Relaxed structures: Sr2TlTaO6

In Sr2TlTaO6, a fraction x of the Sr atoms was replaced by Ba. Every composition used one cell of 10 atoms with 2 of these sites, and the atoms and the lattice relaxed.

Sr2TlTaO6 (Fm-3m), relaxed in BEEF-vdW (VASP):
{"group": "Fm-3m", "cell": {"a": 8.429}, "sites": [["O", "24e", 0, 0, 0.2642], ["Sr", "8c", 0.25, 0.25, 0.25], ["Ta", "4b", 0, 0, 0.5], ["Tl", "4a", 0, 0, 0]]}

Sr2TlTaO6 (Fm-3m), relaxed in r2SCAN+D3(BJ)-ATM (our DFT code):
{"group": "Fm-3m", "cell": {"a": 8.294}, "sites": [["O", "24e", 0, 0, 0.2632], ["Sr", "8c", 0.25, 0.25, 0.25], ["Ta", "4b", 0, 0, 0.5], ["Tl", "4a", 0, 0, 0]]}

Sr2TlTaO6 (Fm-3m), relaxed in HSEsol (our DFT code):
{"group": "Fm-3m", "cell": {"a": 8.23}, "sites": [["O", "24e", 0, 0, 0.2627], ["Sr", "8c", 0.25, 0.25, 0.25], ["Ta", "4b", 0, 0, 0.5], ["Tl", "4a", 0, 0, 0]]}

BaSrTlTaO6 (F-43m), unstable to distortion according to a learned potential, relaxed in PBEsol (our DFT code):
{"group": "F-43m", "cell": {"a": 8.346}, "sites": [["Ba", "4d", 0.25, 0.25, 0.75], ["O", "24f", 0, 0, 0.2639], ["Sr", "4c", 0.25, 0.25, 0.25], ["Ta", "4b", 0, 0, 0.5], ["Tl", "4a", 0, 0, 0]]}

BaSrTlTaO6 (F-43m), unstable to distortion according to a learned potential, relaxed in BEEF-vdW (VASP):
{"group": "F-43m", "cell": {"a": 8.485}, "sites": [["Ba", "4d", 0.25, 0.25, 0.75], ["O", "24f", 0, 0, 0.2649], ["Sr", "4c", 0.25, 0.25, 0.25], ["Ta", "4b", 0, 0, 0.5], ["Tl", "4a", 0, 0, 0]]}

BaSrTlTaO6 (F-43m), unstable to distortion according to a learned potential, relaxed in r2SCAN+D3(BJ)-ATM (our DFT code):
{"group": "F-43m", "cell": {"a": 8.355}, "sites": [["Ba", "4d", 0.25, 0.25, 0.75], ["O", "24f", 0, 0, 0.264], ["Sr", "4c", 0.25, 0.25, 0.25], ["Ta", "4b", 0, 0, 0.5], ["Tl", "4a", 0, 0, 0]]}

BaSrTlTaO6 (F-43m), unstable to distortion according to a learned potential, relaxed in HSEsol (our DFT code):
{"group": "F-43m", "cell": {"a": 8.285}, "sites": [["Ba", "4d", 0.25, 0.25, 0.75], ["O", "24f", 0, 0, 0.2634], ["Sr", "4c", 0.25, 0.25, 0.25], ["Ta", "4b", 0, 0, 0.5], ["Tl", "4a", 0, 0, 0]]}

BaSrTlTaO6 (F-43m), unstable to distortion according to a learned potential, relaxed in HSE06 (our DFT code):
{"group": "F-43m", "cell": {"a": 8.352}, "sites": [["Ba", "4d", 0.25, 0.25, 0.75], ["O", "24f", 0, 0, 0.2639], ["Sr", "4c", 0.25, 0.25, 0.25], ["Ta", "4b", 0, 0, 0.5], ["Tl", "4a", 0, 0, 0]]}

Ba2TlTaO6 (Fm-3m), relaxed in BEEF-vdW (VASP):
{"group": "Fm-3m", "cell": {"a": 8.538}, "sites": [["Ba", "8c", 0.25, 0.25, 0.25], ["O", "24e", 0, 0, 0.2657], ["Ta", "4b", 0, 0, 0.5], ["Tl", "4a", 0, 0, 0]]}

Ba2TlTaO6 (Fm-3m), relaxed in HSEsol (our DFT code):
{"group": "Fm-3m", "cell": {"a": 8.336}, "sites": [["Ba", "8c", 0.25, 0.25, 0.25], ["O", "24e", 0, 0, 0.264], ["Ta", "4b", 0, 0, 0.5], ["Tl", "4a", 0, 0, 0]]}
